Relaxed structures from a DFT study of the reaction O-Sn(NMe2)3* + O → O-Sn(NMe2)2(NMeCH2)* + OH (hydrogen abstraction by a radical; following O-H* + Sn(NMe2)4 → O-Sn(NMe2)3* + HNMe2; the grafted Sn is bonded to one O of the surface) on α-cristobalite SiO2(101) with 4.9 single silanols per nm²

They can include metastable forms and reference structures, such as a clean host or a free molecule. Learned potentials proposed many of the starting structures, and made any amorphous part.

A slab (C6H32N3O64Si32Sn, net moment 1 μB), relaxed in r2SCAN+rVV10 with the first 40 atoms held:
138
Lattice="12.8567 0 0 -2.0524 12.6918 0 0 0 25" pbc="T T F"
H 7.08 2.814 6
H 3.353 5.987 6
H -0.375 9.16 6
H 8.755 12.333 6
H 1.73 0.184 6.474
H 10.859 3.357 6.474
H 7.132 6.53 6.474
H 3.405 9.703 6.474
O 5.86 1.102 7.332
O 2.133 4.275 7.332
O 11.262 7.448 7.332
O 7.535 10.621 7.332
Si 6.589 2.542 7.355
Si 2.862 5.715 7.355
Si -0.866 8.888 7.355
Si 8.264 12.061 7.355
Si 2.254 0.295 7.843
O 9.267 0.518 7.774
Si 11.383 3.467 7.843
O 5.539 3.691 7.774
Si 7.656 6.64 7.843
O 1.812 6.864 7.774
Si 3.929 9.813 7.843
O 10.941 10.037 7.774
O 0 2.816 7.898
O 9.129 5.989 7.898
O 5.402 9.162 7.898
O 1.675 12.335 7.898
Si 5.232 0.017 8.345
O 2.383 1.84 8.29
Si 1.505 3.19 8.345
O 11.512 5.013 8.29
Si 10.634 6.363 8.345
O 7.785 8.186 8.29
Si 6.907 9.536 8.345
O 4.058 11.358 8.29
O 7.806 2.577 8.414
O 4.078 5.75 8.414
O 0.351 8.923 8.414
O 9.481 12.096 8.414
Si 1.651 8.065 8.847
Si 9.111 1.722 8.854
O 10.406 2.683 8.863
Si 5.374 4.889 8.864
O 6.679 5.845 8.863
O 2.954 9.021 8.864
Si 10.78 11.238 8.851
O -0.774 12.191 8.864
O 5.211 0.638 9.839
O 1.51 3.892 9.782
O 10.655 7 9.828
O 6.942 10.165 9.828
O 1.459 7.481 10.339
O 10.569 10.665 10.349
O 8.976 1.156 10.365
O 5.178 4.337 10.373
O 0.119 2.194 11.209
Si 0.856 3.642 11.225
O 9.118 5.387 11.23
O 5.436 8.536 11.248
Si 4.552 0.471 11.31
Si 9.954 6.775 11.255
Si 6.247 9.94 11.257
O 1.702 11.752 11.354
O -0.226 4.81 11.538
O 3.585 1.708 11.646
O 8.964 8.011 11.572
O 5.251 11.172 11.559
Si 9.428 1.409 11.903
Si 5.6 4.539 11.929
Si 1.896 7.718 11.876
Si 11.049 10.888 11.879
O -0.353 10.249 12.132
O 10.909 0.867 12.237
O 7.083 3.946 12.191
O 3.365 7.118 12.176
O 2.014 9.281 12.244
O -1.683 12.452 12.249
O 9.476 2.982 12.261
O 2.031 3.761 12.303
O 5.74 6.118 12.286
O 5.773 0.459 12.391
Si 12.486 1.192 12.394
Si 8.626 4.345 12.378
O 11.087 6.76 12.413
Si 4.913 7.495 12.382
O 7.386 9.952 12.41
Si 1.189 10.663 12.445
Si -0.425 5.904 12.712
Si 8.729 9.108 12.738
Si 5.047 12.293 12.709
O 8.365 0.603 12.825
Si 3.246 2.799 12.838
O 0.824 6.927 12.802
O 9.979 10.129 12.843
O 4.568 3.78 12.904
O 0.005 1.879 13.819
O 8.883 5.045 13.838
O 5.144 8.204 13.847
O 1.376 11.229 13.925
H 0.988 1.971 13.991
H 9.801 5.004 14.139
O -0.713 5.15 14.132
O 4.821 11.534 14.145
O 2.744 2.133 14.174
H -0.353 4.258 14.221
H 8.696 7.422 14.205
H 6.062 8.18 14.155
O 8.42 8.346 14.15
H 5.037 10.593 14.151
H 5.719 1.393 14.536
H -0.709 12.237 14.597
H 2.401 7.98 14.764
H 0.767 8.684 14.871
H 3.535 1.385 15.219
C 1.59 8.261 15.448
C 5.536 1.544 15.597
Sn 2.24 11.308 15.724
C -0.888 12.37 15.662
H 5.541 2.621 15.792
H 1.432 0.71 15.891
N 4.225 0.977 15.947
H 1.231 7.329 15.908
H -1.939 12.196 15.9
H 6.333 1.07 16.174
N -0.014 11.462 16.39
H 4.011 8.407 16.475
N 2.013 9.173 16.491
C 3.197 8.675 17.164
C -0.506 10.663 17.24
C 3.843 1.372 17.302
H 3.769 2.462 17.371
H -1.578 10.653 17.448
H 2.88 0.941 17.574
H 2.931 7.76 17.71
H 0.156 9.96 17.736
H 3.57 9.408 17.882
H 4.592 1.032 18.023

A slab (C6H32N3O64Si32Sn, net moment 1 μB), relaxed in r2SCAN+rVV10 with the first 40 atoms held:
138
Lattice="12.8567 0 0 -2.0524 12.6918 0 0 0 25" pbc="T T F"
H 7.08 2.814 6
H 3.353 5.987 6
H -0.375 9.16 6
H 8.755 12.333 6
H 1.73 0.184 6.474
H 10.859 3.357 6.474
H 7.132 6.53 6.474
H 3.405 9.703 6.474
O 5.86 1.102 7.332
O 2.133 4.275 7.332
O 11.262 7.448 7.332
O 7.535 10.621 7.332
Si 6.589 2.542 7.355
Si 2.862 5.715 7.355
Si -0.866 8.888 7.355
Si 8.264 12.061 7.355
Si 2.254 0.295 7.843
O 9.267 0.518 7.774
Si 11.383 3.467 7.843
O 5.539 3.691 7.774
Si 7.656 6.64 7.843
O 1.812 6.864 7.774
Si 3.929 9.813 7.843
O 10.941 10.037 7.774
O 0 2.816 7.898
O 9.129 5.989 7.898
O 5.402 9.162 7.898
O 1.675 12.335 7.898
Si 5.232 0.017 8.345
O 2.383 1.84 8.29
Si 1.505 3.19 8.345
O 11.512 5.013 8.29
Si 10.634 6.363 8.345
O 7.785 8.186 8.29
Si 6.907 9.536 8.345
O 4.058 11.358 8.29
O 7.806 2.577 8.414
O 4.078 5.75 8.414
O 0.351 8.923 8.414
O 9.481 12.096 8.414
Si 1.652 8.066 8.847
Si 9.111 1.721 8.854
O 10.406 2.683 8.863
Si 5.374 4.889 8.865
O 6.679 5.845 8.863
O 2.954 9.021 8.864
Si 10.78 11.239 8.852
O -0.774 12.191 8.864
O 5.217 0.642 9.835
O 1.505 3.891 9.783
O 10.654 6.997 9.829
O 6.939 10.163 9.829
O 1.456 7.489 10.341
O 8.976 1.154 10.365
O 5.176 4.339 10.375
O 10.575 10.67 10.352
O 0.115 2.192 11.215
Si 0.851 3.641 11.225
O 9.115 5.385 11.234
Si 4.554 0.468 11.303
Si 9.952 6.772 11.256
O 5.447 8.527 11.255
Si 6.249 9.935 11.261
O 1.709 11.745 11.339
O -0.232 4.806 11.539
O 3.58 1.703 11.628
O 8.965 8.011 11.572
O 5.246 11.161 11.567
Si 9.422 1.405 11.906
Si 5.594 4.532 11.933
Si 1.896 7.72 11.878
Si 11.054 10.889 11.884
O -0.346 10.258 12.143
O 10.904 0.865 12.243
O 7.079 3.942 12.192
O 3.364 7.118 12.171
O 9.471 2.978 12.264
O 2.029 3.76 12.3
O 5.732 6.109 12.302
O 2.013 9.28 12.261
O -1.686 12.453 12.263
O 5.772 0.458 12.385
Si 12.48 1.193 12.4
Si 8.622 4.342 12.38
O 11.085 6.759 12.415
Si 4.911 7.491 12.389
O 7.393 9.955 12.409
Si 1.198 10.672 12.447
Si -0.427 5.902 12.711
Si 8.732 9.108 12.74
Si 5.041 12.285 12.714
O 8.36 0.596 12.825
Si 3.238 2.785 12.825
O 0.826 6.921 12.798
O 9.986 10.125 12.846
O 4.562 3.764 12.903
O 0 1.874 13.83
O 8.877 5.04 13.841
O 5.128 8.203 13.853
O 1.399 11.269 13.913
H 0.984 1.977 13.997
O 2.727 2.101 14.149
H 9.796 5.001 14.143
O -0.711 5.152 14.134
H -0.35 4.261 14.227
H 8.7 7.424 14.21
H 6.042 8.186 14.171
O 8.423 8.346 14.151
H 4.979 10.584 14.153
O 4.812 11.535 14.151
H 5.823 1.376 14.52
H -0.476 12.49 14.531
H 0.628 8.74 14.676
H 2.222 7.975 14.918
H 3.615 1.424 15.185
C 1.299 8.305 15.415
C -0.852 12.224 15.513
C 5.635 1.538 15.578
H -1.909 12.371 15.737
H 5.687 2.615 15.769
H 0.822 7.398 15.811
Sn 2.163 11.344 15.76
N 4.3 1.029 15.915
H 6.406 1.032 16.163
N -0.048 11.753 16.372
N 1.534 9.233 16.496
H 3.372 8.299 17.049
C 3.893 1.478 17.245
H 4.012 2.563 17.333
H 2.845 1.239 17.416
C 2.434 8.674 17.481
C -0.522 11.377 17.693
H -0.347 10.309 17.822
H -1.581 11.609 17.821
H 4.503 1.004 18.02
H 1.942 7.818 17.963
H 2.675 9.413 18.248
H 0.061 11.905 18.45

A slab (C6H32N3O64Si32Sn, net moment 1 μB), relaxed in r2SCAN+rVV10 with the first 40 atoms held:
138
Lattice="12.8567 0 0 -2.0524 12.6918 0 0 0 25" pbc="T T F"
H 7.08 2.814 6
H 3.353 5.987 6
H -0.375 9.16 6
H 8.755 12.333 6
H 1.73 0.184 6.474
H 10.859 3.357 6.474
H 7.132 6.53 6.474
H 3.405 9.703 6.474
O 5.86 1.102 7.332
O 2.133 4.275 7.332
O 11.262 7.448 7.332
O 7.535 10.621 7.332
Si 6.589 2.542 7.355
Si 2.862 5.715 7.355
Si -0.866 8.888 7.355
Si 8.264 12.061 7.355
Si 2.254 0.295 7.843
O 9.267 0.518 7.774
Si 11.383 3.467 7.843
O 5.539 3.691 7.774
Si 7.656 6.64 7.843
O 1.812 6.864 7.774
Si 3.929 9.813 7.843
O 10.941 10.037 7.774
O 0 2.816 7.898
O 9.129 5.989 7.898
O 5.402 9.162 7.898
O 1.675 12.335 7.898
Si 5.232 0.017 8.345
O 2.383 1.84 8.29
Si 1.505 3.19 8.345
O 11.512 5.013 8.29
Si 10.634 6.363 8.345
O 7.785 8.186 8.29
Si 6.907 9.536 8.345
O 4.058 11.358 8.29
O 7.806 2.577 8.414
O 4.078 5.75 8.414
O 0.351 8.923 8.414
O 9.481 12.096 8.414
Si 10.774 11.236 8.848
Si 9.109 1.721 8.852
O 10.407 2.68 8.863
Si 5.376 4.891 8.86
O 6.68 5.845 8.864
Si 1.65 8.068 8.861
O 2.957 9.017 8.862
O -0.776 12.187 8.866
O 5.26 0.637 9.832
O 1.536 3.845 9.814
O 10.661 6.996 9.827
O 6.936 10.167 9.826
O 10.502 10.656 10.328
O 8.955 1.155 10.36
O 5.181 4.333 10.368
O 1.454 7.545 10.379
O 0.084 2.158 11.204
O 9.151 5.355 11.224
Si 4.586 0.397 11.278
Si 0.869 3.579 11.25
Si 9.971 6.753 11.258
O 5.472 8.51 11.25
Si 6.261 9.926 11.264
O 1.746 11.678 11.273
O 3.594 1.628 11.595
O -0.163 4.781 11.579
O 8.967 7.97 11.589
O 5.254 11.144 11.585
Si 11.036 10.844 11.843
Si 9.404 1.389 11.899
Si 5.613 4.528 11.919
Si 1.89 7.76 11.929
O -0.36 10.197 11.972
O 10.877 0.807 12.209
O 7.097 3.942 12.18
O 3.366 7.151 12.176
O -1.69 12.408 12.226
O 9.489 2.958 12.27
O 5.714 6.095 12.312
O 5.76 0.4 12.405
Si 12.448 1.125 12.359
O 2.016 3.591 12.38
Si 8.645 4.327 12.376
O 11.115 6.735 12.403
Si 4.918 7.496 12.395
O 1.984 9.302 12.385
O 7.417 9.944 12.397
Si 1.126 10.69 12.421
Si -0.399 5.892 12.733
Si 8.738 9.082 12.745
Si 5.054 12.257 12.747
O 8.34 0.607 12.829
Si 3.314 2.692 12.799
O 0.843 6.917 12.842
O 10.006 10.08 12.842
O 4.583 3.723 12.871
O -0.054 1.806 13.807
O 8.89 5.029 13.836
O 1.111 11.397 13.842
O 5.151 8.209 13.851
H 0.911 1.84 13.965
H 9.808 5.006 14.14
O -0.716 5.13 14.145
O 2.957 1.946 14.166
H -0.403 4.22 14.206
H 8.684 7.413 14.232
H 6.07 8.234 14.153
O 8.409 8.335 14.159
H 4.831 10.56 14.166
O 4.905 11.522 14.19
Sn 3.967 0.156 15.079
H 5.813 2.707 15.197
H -0.758 10.881 15.33
H 1.729 9.756 15.601
H 3.491 9.815 15.783
H 3.659 2.794 16.035
N 1.851 0.047 16.055
H 1.55 2.051 16.159
C 5.668 2.822 16.272
C 2.534 10.038 16.278
C -0.748 11.411 16.283
C 1.16 1.06 16.363
H 5.81 3.879 16.531
N 4.336 2.336 16.639
N 2.403 11.421 16.697
H -1.755 11.462 16.7
H 0.166 0.964 16.802
H 6.427 2.232 16.788
H -0.077 10.879 16.957
H 4.513 11.642 16.952
H 2.488 9.392 17.168
C 3.561 11.818 17.473
H 5.552 0.184 17.732
C 4.024 2.57 18.043
H 3.027 2.194 18.273
H 4.074 3.633 18.315
H 3.588 11.241 18.407
H 4.738 2.031 18.668

A slab (C6H32N3O64Si32Sn, net moment 1 μB), relaxed in r2SCAN+rVV10 with the first 40 atoms held:
138
Lattice="12.8567 0 0 -2.0524 12.6918 0 0 0 25" pbc="T T F"
H 7.08 2.814 6
H 3.353 5.987 6
H -0.375 9.16 6
H 8.755 12.333 6
H 1.73 0.184 6.474
H 10.859 3.357 6.474
H 7.132 6.53 6.474
H 3.405 9.703 6.474
O 5.86 1.102 7.332
O 2.133 4.275 7.332
O 11.262 7.448 7.332
O 7.535 10.621 7.332
Si 6.589 2.542 7.355
Si 2.862 5.715 7.355
Si -0.866 8.888 7.355
Si 8.264 12.061 7.355
Si 2.254 0.295 7.843
O 9.267 0.518 7.774
Si 11.383 3.467 7.843
O 5.539 3.691 7.774
Si 7.656 6.64 7.843
O 1.812 6.864 7.774
Si 3.929 9.813 7.843
O 10.941 10.037 7.774
O 0 2.816 7.898
O 9.129 5.989 7.898
O 5.402 9.162 7.898
O 1.675 12.335 7.898
Si 5.232 0.017 8.345
O 2.383 1.84 8.29
Si 1.505 3.19 8.345
O 11.512 5.013 8.29
Si 10.634 6.363 8.345
O 7.785 8.186 8.29
Si 6.907 9.536 8.345
O 4.058 11.358 8.29
O 7.806 2.577 8.414
O 4.078 5.75 8.414
O 0.351 8.923 8.414
O 9.481 12.096 8.414
Si 10.775 11.238 8.846
Si 9.109 1.72 8.852
O 10.407 2.68 8.862
Si 5.377 4.889 8.853
O 6.679 5.846 8.864
Si 1.652 8.066 8.855
O 2.954 9.02 8.863
O -0.775 12.188 8.866
O 5.243 0.649 9.835
O 1.52 3.847 9.811
O 10.67 7.006 9.823
O 6.923 10.172 9.826
O 5.186 4.294 10.345
O 10.521 10.659 10.332
O 8.955 1.15 10.356
O 1.475 7.507 10.364
O 0.12 2.146 11.242
O 9.206 5.336 11.217
O 1.751 11.665 11.224
Si 4.593 0.389 11.293
Si 0.873 3.582 11.256
Si 9.995 6.75 11.258
O 5.485 8.51 11.261
Si 6.266 9.93 11.276
O -0.166 4.771 11.602
O 8.973 7.951 11.597
O 5.254 11.134 11.622
O 3.584 1.594 11.672
Si 11.051 10.837 11.847
Si 9.425 1.367 11.892
Si 5.668 4.504 11.877
Si 1.935 7.708 11.905
O -0.34 10.186 11.983
O 7.148 3.906 12.119
O 10.899 0.768 12.172
O 5.78 6.074 12.229
O 3.408 7.106 12.171
O 9.538 2.936 12.267
O 2.025 9.266 12.326
Si 1.17 10.643 12.344
O -1.659 12.395 12.251
O 5.756 0.374 12.42
Si 12.46 1.107 12.383
O 2.053 3.637 12.351
Si 8.688 4.302 12.359
O 11.147 6.759 12.396
Si 4.966 7.457 12.384
O 7.441 9.944 12.388
Si -0.385 5.898 12.745
Si 8.751 9.072 12.745
O 8.358 0.6 12.825
Si 3.34 2.752 12.786
O 0.883 6.899 12.838
O 10.029 10.061 12.838
Si 5.063 12.255 12.782
O 4.641 3.721 12.851
O -0.11 1.771 13.846
O 8.899 5.009 13.819
O 1.253 11.394 13.754
O 5.211 8.083 13.865
H 0.829 1.827 14.093
H 6.131 8.247 14.115
O 2.894 2.158 14.215
H 9.804 4.972 14.158
O -0.723 5.177 14.169
O 8.419 8.342 14.165
H -0.356 4.297 14.309
H 8.694 7.421 14.253
O 4.971 11.607 14.256
H 4.374 10.863 14.488
H 3.437 1.538 14.799
H 1.962 8.576 14.923
H -1.16 11.559 14.857
H 6.109 0.741 15.412
H 3.516 7.995 15.521
C 2.684 8.669 15.736
Sn 1.694 11.405 15.652
N 3.201 10.043 15.808
H 10.839 10.346 15.813
C -1.324 11.191 15.87
H 5.472 2.283 16.01
N 4.102 0.701 16.071
C 5.477 1.199 16.171
N -0.064 10.756 16.46
H -1.799 11.989 16.455
H 2.197 8.351 16.667
H 5.01 9.533 16.716
C 4.157 10.194 16.905
H 4.535 11.216 16.944
H 2.253 0.829 17.086
H 3.216 2.313 17.072
H 5.918 1.007 17.157
C 3.268 1.223 17.159
C -0.094 10.367 17.777
H 3.739 9.927 17.885
H 3.665 0.976 18.151
H 0.797 9.952 18.227
H -1.017 10.436 18.335
